Relaxed structures from a DFT study of Cr on Si's site in SiC (F-43m)

They can include metastable forms and reference structures, such as a clean host or a free molecule. Learned potentials proposed many of the starting structures, and made any amorphous part.

A periodic cell (C128CrSi127, charge +1, net moment 1 μB), relaxed in HSE06:
256
Lattice="-8.6976 8.6976 8.6976 8.6976 -8.6976 8.6976 8.6976 8.6976 -8.6976" pbc="T T T"
Si 6.543 8.69 -6.515
C 7.61 5.435 -5.435
Si 4.351 4.35 -4.352
Si 8.697 4.347 -4.347
Si 6.526 6.523 -4.349
Si 4.348 8.701 -4.348
C 3.265 3.263 -3.264
C 7.61 3.261 -3.262
C 11.957 3.26 -3.261
C 5.436 5.439 -3.265
C 9.785 5.435 -3.26
C 3.263 7.612 -3.264
C 7.61 7.61 -3.261
C 5.436 9.786 -3.262
C 3.26 11.96 -3.261
Si 4.351 2.175 -2.175
Si 6.523 4.35 -2.175
Si 10.868 4.347 -2.173
Si 2.185 4.355 -2.181
Si 4.351 6.526 -2.176
Si 8.697 6.522 -2.173
Si 2.175 8.7 -2.175
Si 6.523 8.698 -2.173
Si 4.348 10.873 -2.173
Si 2.173 13.047 -2.172
C 3.263 1.087 -1.087
C 7.609 1.086 -1.088
C 1.096 3.265 -1.091
C 5.436 3.262 -1.088
C 9.783 3.261 -1.087
C 14.111 3.257 -1.082
C 3.265 5.438 -1.089
C 7.61 5.436 -1.087
C 11.957 5.435 -1.085
C 1.088 7.611 -1.088
C 5.436 7.611 -1.087
C 3.261 9.785 -1.087
C 1.087 11.959 -1.087
Si 0.017 -0.016 0.023
Si 4.351 -0.001 0.001
Si 2.183 2.174 0
Si 6.523 2.174 0
Si 10.863 2.174 0
Si 4.351 4.35 -0.001
Si 8.694 4.35 0.001
Si 13.029 4.364 0.023
Si 2.179 6.526 -0.004
Si 6.523 6.524 0
Si 10.867 6.526 0.004
Si 0 8.699 -0.001
Si 4.349 8.698 -0.001
Si 2.174 10.872 0
Si 0 13.045 0.001
C 3.265 -1.09 1.089
C 7.61 -1.088 1.087
C 11.957 -1.087 1.086
C 1.096 1.083 1.091
C 5.436 1.086 1.088
C 9.783 1.087 1.087
C 14.111 1.092 1.082
C -1.066 3.257 1.082
C 3.263 3.261 1.087
C 7.609 3.262 1.088
C 11.95 3.265 1.091
C 1.089 5.435 1.086
C 5.436 5.436 1.087
C 9.781 5.438 1.089
C -1.087 7.61 1.086
C 3.262 7.61 1.087
C 7.609 7.611 1.088
C 1.087 9.785 1.087
C 5.436 9.785 1.087
C -1.087 11.959 1.087
C 3.261 11.959 1.087
C 1.088 14.133 1.088
C -1.087 16.304 1.089
Si 4.351 -2.178 2.176
Si 8.697 -2.173 2.173
Si 2.185 -0.006 2.181
Si 6.523 -0.001 2.175
Si 10.868 0.001 2.173
Si 0.017 2.152 2.19
Si 4.351 2.173 2.175
Si 8.694 2.175 2.175
Si 13.029 2.197 2.19
Si 2.178 4.347 2.173
Si 6.522 4.35 2.175
Si 10.861 4.355 2.181
Si 0 6.524 2.171
Si 4.348 6.522 2.173
Si 8.694 6.526 2.176
Si -2.175 8.699 2.174
Si 2.173 8.697 2.172
Si 6.522 8.698 2.173
Si -0.001 10.871 2.174
Si 4.348 10.871 2.173
Si -2.174 13.045 2.174
Si 2.175 13.044 2.175
Si 0.005 15.213 2.18
C 3.263 -3.264 3.264
C 7.61 -3.261 3.261
C 11.96 -3.259 3.26
C 1.089 -1.089 3.263
C 5.436 -1.09 3.265
C 9.785 -1.086 3.26
C 14.132 -1.08 3.255
C -1.087 1.085 3.266
C 3.265 1.086 3.264
C 7.61 1.087 3.262
C 11.957 1.089 3.261
C -3.263 3.264 3.266
C 1.089 3.26 3.261
C 5.436 3.261 3.262
C 9.781 3.263 3.264
C -1.087 5.429 3.255
C 3.261 5.435 3.26
C 7.61 5.439 3.265
C -3.262 7.611 3.262
C 1.085 7.608 3.26
C 5.435 7.61 3.261
C -1.088 9.784 3.26
C 3.26 9.784 3.261
C -3.261 11.959 3.261
C 1.086 11.959 3.262
Si 6.526 -2.175 4.349
Si 10.874 -2.172 4.346
Si 8.697 0.002 4.348
Si 6.523 2.174 4.35
Si 4.348 4.347 4.348
Si -2.178 6.523 4.349
Si 2.172 6.52 4.346
Si 6.519 6.523 4.349
Si -0.003 8.696 4.346
Si 4.344 8.692 4.341
Si -2.175 10.872 4.348
Si 2.169 10.868 4.346
Si 4.348 13.043 4.348
Si 2.176 -2.177 4.352
Si 0.005 -0.006 4.356
Si 4.351 -0.002 4.352
Si -2.175 2.174 4.355
Si 2.179 2.17 4.352
Si 10.867 2.178 4.352
Si 0 4.345 4.35
Si -4.354 4.354 4.356
Si 8.694 4.35 4.352
Si -4.349 8.699 4.35
C 5.435 -3.269 5.443
C 9.786 -3.26 5.434
C 3.263 -1.09 5.438
C 7.61 -1.087 5.436
C 1.088 1.086 5.437
C 5.436 1.087 5.437
C 9.784 1.087 5.436
C -1.087 3.261 5.436
C 3.262 3.261 5.436
C 7.609 3.262 5.437
C -3.262 5.436 5.437
C 1.085 5.434 5.434
C 5.435 5.435 5.436
C 9.783 5.438 5.438
C -5.437 7.612 5.437
C -1.088 7.607 5.433
C 3.259 7.609 5.434
C 7.611 7.617 5.443
C -3.261 9.785 5.436
C 1.083 9.783 5.434
C 5.435 9.783 5.432
Si 8.715 -6.501 6.508
Si 6.543 -4.341 6.515
Si 4.348 -2.173 6.527
Si 8.702 -2.167 6.518
Si 2.175 -0.001 6.525
Si 6.523 0.001 6.524
Si 0 2.173 6.525
Si 4.349 2.174 6.524
Si 8.697 2.175 6.524
Si -2.175 4.348 6.525
Si 2.173 4.347 6.522
Si 6.522 4.347 6.524
Si -4.349 6.524 6.525
Si -0.003 6.52 6.522
Si 4.344 6.516 6.518
Si 8.698 6.522 6.527
Si -6.52 8.699 6.525
Si -2.175 8.696 6.522
Si 2.163 8.691 6.517
Si 6.503 8.69 6.515
Si 4.331 10.849 6.508
Si -0.003 10.871 6.522
C 7.632 -7.606 7.615
C 7.611 -3.258 7.608
C 1.086 -1.087 7.611
C 5.436 -1.088 7.611
C -1.087 1.087 7.61
C 3.261 1.087 7.611
C 7.61 1.087 7.611
C -3.262 3.261 7.61
C 1.087 3.261 7.61
C 5.436 3.262 7.611
C -5.436 5.436 7.611
C -1.088 5.435 7.61
C 3.26 5.435 7.61
C 7.61 5.436 7.611
C -7.609 7.611 7.612
C -3.261 7.61 7.611
C 1.083 7.608 7.609
C 5.435 7.606 7.608
C 3.252 9.781 7.607
Cr 6.523 -6.523 8.698
Si 8.715 -4.333 8.675
Si 6.523 -2.168 8.698
Si -0.001 0.001 8.698
Si 4.348 0.002 8.699
Si -2.175 2.174 8.698
Si 2.174 2.174 8.698
Si 6.523 2.174 8.698
Si -4.349 4.348 8.698
Si -0.001 4.348 8.697
Si 4.348 4.347 8.697
Si -6.519 6.52 8.702
Si -2.175 6.522 8.698
Si 2.169 6.52 8.694
Si 6.523 6.517 8.698
Si -0.003 8.697 8.697
Si 4.331 8.682 8.675
C 5.435 -3.258 9.787
C 3.26 -1.086 9.786
C 1.087 1.087 9.785
C 5.436 1.087 9.785
C -1.087 3.261 9.785
C 3.261 3.262 9.785
C -3.261 5.435 9.785
C 1.086 5.436 9.785
C 5.436 5.436 9.784
Si 6.503 -4.341 10.88
Si 4.344 -2.167 10.878
Si 2.173 0.002 10.873
Si 0 2.175 10.87
Si 4.349 2.175 10.871
Si -2.174 4.348 10.871
Si 2.175 4.35 10.87
Si 4.348 6.522 10.869
C 3.259 -3.26 11.961
C 1.085 -1.085 11.962
C -1.087 1.088 11.96
C 3.262 1.087 11.959
C -3.262 3.261 11.96
C 1.088 3.262 11.958
Si 2.172 -2.172 13.049
Si 0 0.003 13.045
Si -2.175 2.174 13.04
Si 2.179 2.178 13.043
Si 0.005 4.354 13.039
C 1.089 1.089 14.134
C -1.087 3.264 14.13

A periodic cell (C128CrSi127, net moment 2 μB), relaxed in HSE06:
256
Lattice="-8.6976 8.6976 8.6976 8.6976 -8.6976 8.6976 8.6976 8.6976 -8.6976" pbc="T T T"
C 7.609 7.61 -7.61
Si 8.697 6.523 -6.523
Si 6.522 8.698 -6.523
C 7.607 5.44 -5.434
C 5.434 7.612 -5.436
Si 8.692 4.357 -4.341
Si 6.521 6.526 -4.347
Si 4.348 8.698 -4.349
C 3.259 3.262 -3.26
C 7.607 3.264 -3.258
C 11.965 3.261 -3.255
C 5.434 5.437 -3.261
C 9.784 5.442 -3.255
C 3.261 7.61 -3.262
C 7.609 7.612 -3.26
C 5.437 9.785 -3.264
C 3.262 11.96 -3.263
Si 4.344 2.175 -2.171
Si 8.697 2.174 -2.174
Si 13.049 2.173 -2.171
Si 2.173 4.349 -2.174
Si 10.872 4.349 -2.173
Si 6.521 4.35 -2.171
Si 4.348 6.524 -2.174
Si 8.696 6.527 -2.171
Si 2.174 8.697 -2.175
Si 6.522 8.699 -2.174
Si 4.351 10.873 -2.178
C 3.259 1.088 -1.085
C 7.61 1.087 -1.087
C 11.959 1.087 -1.086
C 1.086 3.262 -1.087
C 5.434 3.262 -1.086
C 9.784 3.261 -1.087
C 3.261 5.436 -1.087
C 7.609 5.437 -1.086
C 5.435 7.61 -1.087
C 3.267 9.785 -1.094
Si -0.001 0 0
Si 4.348 0.001 0
Si 8.697 0 0
Si 13.046 0 0.001
Si 2.172 2.175 0.001
Si 6.522 2.175 0
Si 10.871 2.174 0
Si -0.001 4.349 0
Si 4.348 4.349 0.001
Si 8.697 4.349 0
Si 13.045 4.348 0
Si 2.174 6.522 0
Si 6.522 6.523 0.001
Si 10.87 6.523 0
Si 4.349 8.697 0
Si 2.182 10.877 -0.008
C 3.262 -1.086 1.087
C 7.61 -1.087 1.087
C 11.956 -1.085 1.088
C 1.086 1.087 1.088
C 5.436 1.088 1.087
C 9.783 1.088 1.087
C 14.133 1.087 1.088
C -1.088 3.262 1.088
C 3.26 3.262 1.088
C 7.61 3.261 1.087
C 11.958 3.261 1.087
C 1.086 5.436 1.087
C 5.437 5.434 1.088
C 9.783 5.436 1.087
C 3.267 7.604 1.088
C 7.609 7.611 1.088
C 1.12 9.751 1.054
C 5.435 9.785 1.087
C 3.265 11.961 1.085
C 1.088 14.137 1.085
Si 4.352 -2.171 2.173
Si 8.697 -2.174 2.174
Si 13.042 -2.171 2.175
Si 2.173 0 2.174
Si 6.524 0.001 2.174
Si 10.87 0.001 2.175
Si -0.001 2.174 2.174
Si 4.348 2.174 2.174
Si 8.697 2.174 2.174
Si 13.046 2.174 2.174
Si -2.175 4.349 2.174
Si 2.173 4.349 2.175
Si 6.523 4.348 2.175
Si 10.87 4.348 2.174
Si -0.001 6.523 2.175
Si 4.351 6.52 2.175
Si 8.697 6.523 2.174
Si 2.182 8.69 2.179
Si 6.522 8.698 2.175
Cr -0.001 10.872 2.174
Si 4.348 10.872 2.174
Si 2.182 13.054 2.17
C 3.267 -3.255 3.261
C 7.609 -3.262 3.261
C 11.957 -3.261 3.262
C 1.086 -1.087 3.262
C 5.437 -1.085 3.261
C 9.784 -1.087 3.262
C -1.088 1.087 3.261
C 3.26 1.087 3.261
C 7.61 1.088 3.262
C 11.958 1.088 3.262
C -3.262 3.262 3.261
C 1.086 3.262 3.261
C 5.436 3.261 3.262
C 9.783 3.261 3.262
C -1.088 5.436 3.262
C 3.262 5.435 3.262
C 7.61 5.436 3.262
C 11.956 5.434 3.261
C 1.088 7.607 3.264
C 5.437 7.609 3.262
C -1.122 9.751 3.295
C 3.265 9.783 3.264
C 1.12 11.993 3.295
Si 4.349 -4.349 4.349
Si 2.174 -2.174 4.349
Si 6.522 -2.175 4.348
Si 10.87 -2.174 4.349
Si -0.001 0 4.349
Si 4.348 0 4.348
Si 8.697 0 4.349
Si -2.174 2.175 4.348
Si 2.172 2.174 4.348
Si 6.522 2.174 4.349
Si 10.871 2.175 4.349
Si -4.349 4.349 4.348
Si -0.001 4.349 4.349
Si 4.348 4.348 4.349
Si 8.697 4.349 4.349
Si -2.176 6.522 4.349
Si 6.523 6.523 4.349
Si -4.351 8.697 4.349
Si 13.043 -4.347 4.35
Si 2.175 6.52 4.351
Si 0.004 8.69 4.357
Si 4.351 8.696 4.35
Si -2.183 10.877 4.357
Si 2.182 10.867 4.357
C 7.609 -5.437 5.436
C 5.436 -3.262 5.436
C 9.784 -3.264 5.434
C 3.261 -1.087 5.436
C 7.609 -1.088 5.435
C 1.086 1.087 5.436
C 5.434 1.087 5.435
C 9.784 1.087 5.436
C -1.088 3.262 5.436
C 3.259 3.261 5.434
C 7.61 3.262 5.436
C -3.263 5.436 5.436
C 1.087 5.435 5.437
C 5.435 5.436 5.436
C 9.784 5.437 5.435
C -5.437 7.61 5.436
C -1.088 7.604 5.442
C 3.261 7.61 5.437
C 7.61 7.612 5.434
C -3.269 9.785 5.442
C 1.088 9.783 5.44
C 5.437 9.784 5.437
Si 8.697 -6.523 6.523
Si 6.522 -4.35 6.523
Si 4.348 -2.175 6.523
Si 8.696 -2.178 6.52
Si 2.173 0 6.523
Si 6.521 -0.002 6.52
Si -0.001 2.174 6.523
Si 4.344 2.173 6.52
Si 8.697 2.174 6.523
Si -2.174 4.349 6.523
Si 2.174 4.348 6.524
Si 6.522 4.349 6.522
Si 10.873 4.35 6.52
Si -4.349 6.524 6.523
Si 0 6.52 6.527
Si 4.348 6.523 6.524
Si 8.698 6.527 6.52
Si -6.524 8.699 6.523
Si -2.176 8.697 6.524
Si 2.175 8.696 6.526
Si 6.523 8.698 6.523
C 7.61 -7.611 7.611
C 5.437 -5.437 7.612
C 3.261 -3.262 7.611
C 7.609 -3.263 7.609
C 1.086 -1.085 7.612
C 5.434 -1.088 7.61
C 9.784 -1.094 7.604
C -1.088 1.088 7.611
C 3.259 1.087 7.609
C 7.607 1.085 7.607
C -3.261 3.262 7.609
C 1.086 3.261 7.611
C 5.429 3.261 7.604
C 9.786 3.264 7.607
C -5.436 5.437 7.61
C -1.088 5.434 7.612
C 3.26 5.436 7.61
C 7.61 5.442 7.604
C -7.611 7.612 7.609
C -3.263 7.61 7.611
C 1.087 7.609 7.612
C 5.435 7.611 7.61
Si 6.523 -6.523 8.699
Si 6.521 -2.177 8.696
Si -0.001 0.001 8.699
Si 4.345 -0.002 8.696
Si 8.692 -0.008 8.69
Si -2.175 2.175 8.698
Si 2.174 2.174 8.698
Si 6.514 2.17 8.69
Si -0.001 4.348 8.699
Si 4.347 4.349 8.697
Si -4.347 4.35 8.696
Si 8.701 4.357 8.69
Si -6.522 6.526 8.696
Si -2.174 6.523 8.698
Si 2.174 6.523 8.699
Si 6.522 6.524 8.697
C 5.434 -3.263 9.784
C 3.259 -1.088 9.785
C 7.607 -1.091 9.783
C 1.087 1.088 9.785
C 5.431 1.085 9.783
C -1.088 3.261 9.785
C 3.261 3.262 9.785
C 7.576 3.295 9.751
C -3.261 5.437 9.784
C 1.087 5.436 9.785
C 5.429 5.442 9.785
Si 4.344 -2.178 10.871
Si 2.174 0 10.872
Si 6.514 -0.008 10.867
Si -0.001 2.174 10.872
Si 4.348 2.174 10.872
Si -2.175 4.349 10.872
Si 2.174 4.349 10.872
Si 6.514 4.357 10.877
C 1.086 -1.087 11.959
C 5.429 -1.094 11.959
C -1.088 1.088 11.959
C 3.261 1.087 11.959
C -3.263 3.261 11.959
C 1.087 3.261 11.959
C 5.431 3.264 11.962
Si 2.174 -2.174 13.046
Si -0.001 0.001 13.045
Si -2.175 2.174 13.046
Si 2.174 2.175 13.046
Si -0.001 4.348 13.045
C 1.086 1.088 14.133

A periodic cell (C128CrSi127, charge +1, net moment 1 μB), relaxed in DD-r2SCAN (15.3% exact exchange):
256
Lattice="-8.6886 8.6886 8.6886 8.6886 -8.6886 8.6886 8.6886 8.6886 -8.6886" pbc="T T T"
C 7.602 7.599 -7.6
Si 8.692 6.509 -6.51
Si 6.535 8.68 -6.508
C 7.602 5.43 -5.429
C 11.947 5.428 -5.428
C 7.602 9.772 -5.426
Si 4.346 4.346 -4.347
Si 8.687 4.342 -4.343
Si 6.519 6.516 -4.344
Si 10.862 6.514 -4.341
Si 4.343 8.692 -4.343
Si 8.692 8.683 -4.336
C 3.26 3.26 -3.26
C 7.601 3.258 -3.258
C 11.943 3.256 -3.258
C 5.43 5.433 -3.261
C 9.774 5.429 -3.257
C 3.258 7.604 -3.26
C 7.602 7.602 -3.257
C 5.429 9.775 -3.258
C 3.256 11.948 -3.257
Si 4.346 2.173 -2.173
Si 8.684 2.171 -2.173
Si 6.516 4.345 -2.173
Si 10.856 4.343 -2.17
Si 2.181 4.351 -2.178
Si 4.346 6.519 -2.173
Si 8.687 6.515 -2.17
Si 2.172 8.691 -2.173
Si 6.516 8.689 -2.17
Si 4.342 10.862 -2.17
Si 2.17 13.034 -2.169
C 3.259 1.086 -1.085
C 7.601 1.085 -1.086
C 1.093 3.262 -1.09
C 5.43 3.259 -1.086
C 9.772 3.258 -1.085
C 14.094 3.256 -1.083
C 3.26 5.433 -1.087
C 7.601 5.431 -1.086
C 11.943 5.43 -1.084
C 1.086 7.603 -1.087
C 5.43 7.604 -1.086
C 3.257 9.775 -1.086
C 1.085 11.947 -1.085
Si 0.016 -0.016 0.023
Si 4.346 -0.001 0.001
Si 8.684 -0.001 -0.001
Si 2.179 2.172 0
Si 6.515 2.172 0
Si 10.851 2.172 0
Si 4.346 4.345 -0.001
Si 8.684 4.345 0.001
Si 13.014 4.36 0.023
Si 2.176 6.52 -0.003
Si 6.515 6.517 0
Si 10.855 6.52 0.004
Si 0 8.69 0
Si 4.344 8.689 0
Si 2.171 10.861 0
Si 0 13.031 0.001
C 3.26 -1.088 1.088
C 7.601 -1.086 1.086
C 11.943 -1.086 1.085
C 1.094 1.082 1.09
C 5.43 1.085 1.087
C 9.772 1.086 1.086
C 14.093 1.088 1.084
C -1.063 3.256 1.084
C 3.259 3.258 1.086
C 7.601 3.259 1.087
C 11.937 3.262 1.09
C 1.087 5.43 1.085
C 5.43 5.431 1.086
C 9.77 5.433 1.088
C -1.087 7.602 1.086
C 3.257 7.603 1.086
C 7.601 7.604 1.087
C 1.085 9.774 1.086
C 5.429 9.775 1.087
C -1.087 11.947 1.086
C 3.257 11.946 1.087
C 1.086 14.118 1.087
Si 4.346 -2.175 2.174
Si 8.687 -2.171 2.171
Si 2.181 -0.006 2.179
Si 6.516 -0.001 2.173
Si 10.856 0.001 2.171
Si 0.016 2.15 2.189
Si 4.346 2.171 2.173
Si 8.684 2.173 2.173
Si 13.014 2.194 2.189
Si 2.175 4.343 2.171
Si 6.515 4.345 2.173
Si 10.849 4.351 2.179
Si -0.001 6.518 2.169
Si 4.343 6.515 2.171
Si 8.685 6.519 2.174
Si -2.174 8.69 2.172
Si 2.17 8.688 2.17
Si 6.515 8.689 2.171
Si -0.002 10.86 2.172
Si 4.342 10.86 2.171
Si -2.173 13.031 2.172
Si 2.172 13.031 2.174
C 7.602 -3.258 3.258
C 11.947 -3.256 3.257
C 1.087 -1.088 3.26
C 5.43 -1.089 3.262
C 9.774 -1.085 3.257
C 14.117 -1.08 3.252
C 3.26 1.085 3.261
C 7.601 1.086 3.259
C 11.943 1.088 3.258
C -3.26 3.26 3.262
C 1.087 3.256 3.258
C 5.43 3.258 3.259
C 9.77 3.26 3.261
C -1.086 5.424 3.252
C 3.256 5.429 3.257
C 7.601 5.433 3.262
C -3.26 7.603 3.259
C 1.083 7.6 3.257
C 5.429 7.602 3.258
C -1.088 9.774 3.257
C 3.256 9.774 3.258
C -3.259 11.947 3.257
C 1.084 11.946 3.259
C 5.429 11.946 3.259
Si 8.692 -4.339 4.337
Si 6.519 -2.172 4.345
Si 10.862 -2.169 4.342
Si 4.346 -0.002 4.348
Si 8.687 0.002 4.343
Si 2.176 2.168 4.348
Si 6.515 2.172 4.345
Si 10.855 2.176 4.348
Si -0.001 4.341 4.346
Si 4.343 4.342 4.343
Si 8.685 4.346 4.348
Si -2.177 6.517 4.345
Si 2.169 6.514 4.342
Si 6.512 6.516 4.345
Si -4.346 8.69 4.346
Si -0.004 8.687 4.342
Si 4.338 8.683 4.337
Si -2.173 10.861 4.344
Si 2.166 10.857 4.341
Si 4.343 13.03 4.343
Si -2.173 2.172 4.351
Si -4.35 4.35 4.352
C 7.602 -5.428 5.427
C 5.428 -3.265 5.437
C 9.775 -3.256 5.429
C 3.258 -1.088 5.433
C 7.602 -1.085 5.43
C 1.086 1.085 5.432
C 5.43 1.086 5.432
C 9.773 1.086 5.431
C -1.087 3.257 5.43
C 3.257 3.258 5.431
C 7.601 3.259 5.432
C -3.26 5.431 5.432
C 1.083 5.428 5.428
C 5.429 5.43 5.43
C 9.772 5.433 5.433
C -5.432 7.604 5.432
C -1.088 7.6 5.428
C 3.255 7.601 5.429
C 7.602 7.609 5.437
C -3.259 9.775 5.431
C 1.082 9.773 5.429
C 5.428 9.772 5.427
Si 8.705 -6.494 6.501
Si 6.535 -4.336 6.508
Si 4.343 -2.171 6.52
Si 8.692 -2.165 6.511
Si 2.172 -0.001 6.519
Si 6.516 0.002 6.517
Si 0 2.171 6.519
Si 4.344 2.171 6.518
Si 8.687 2.173 6.518
Si -2.174 4.344 6.518
Si 2.17 4.342 6.516
Si 6.515 4.343 6.517
Si -4.346 6.518 6.519
Si -0.004 6.513 6.515
Si 4.338 6.509 6.511
Si 8.688 6.515 6.52
Si -6.514 8.69 6.518
Si -2.174 8.688 6.516
Si 2.161 8.682 6.51
Si 6.495 8.68 6.508
Si 4.326 10.839 6.501
C 7.626 -7.6 7.606
C 7.602 -3.254 7.601
C 1.084 -1.086 7.603
C 5.429 -1.087 7.604
C -1.087 1.086 7.603
C 3.257 1.086 7.603
C 7.601 1.086 7.603
C -3.259 3.258 7.603
C 1.085 3.258 7.603
C 5.429 3.258 7.603
C -5.431 5.43 7.603
C -1.088 5.429 7.603
C 3.256 5.429 7.602
C 7.601 5.431 7.604
C -7.601 7.603 7.605
C -3.259 7.602 7.603
C 1.082 7.6 7.601
C 5.428 7.599 7.601
C 3.248 9.771 7.599
Cr 6.515 -6.516 8.689
Si 8.705 -4.328 8.667
Si 6.515 -2.166 8.689
Si -0.002 0.001 8.69
Si 4.342 0.002 8.69
Si -2.173 2.172 8.689
Si 2.171 2.172 8.689
Si 6.515 2.172 8.689
Si -4.345 4.343 8.69
Si -0.002 4.343 8.688
Si 4.342 4.342 8.688
Si -6.513 6.513 8.693
Si -2.173 6.516 8.689
Si 2.166 6.513 8.685
Si 6.515 6.51 8.689
Si 4.326 8.672 8.667
C 5.428 -3.254 9.777
C 3.256 -1.085 9.776
C 1.085 1.086 9.775
C 5.429 1.086 9.775
C -1.087 3.258 9.775
C 3.257 3.258 9.775
C -3.259 5.429 9.775
C 1.084 5.43 9.775
C 5.429 5.431 9.774
Si 6.495 -4.336 10.87
Si 4.338 -2.165 10.867
Si 2.17 0.002 10.862
Si 0 2.173 10.859
Si 4.344 2.173 10.86
Si -2.173 4.344 10.86
Si 2.172 4.345 10.859
Si 4.343 6.515 10.858
C 3.255 -3.256 11.949
C 1.083 -1.084 11.949
C -1.087 1.087 11.948
C 3.257 1.086 11.947
C 1.086 3.259 11.946
Si 2.169 -2.169 13.036
Si -0.001 0.003 13.032
Si -2.173 2.172 13.027
Si 2.176 2.176 13.03
C 1.087 1.088 14.12
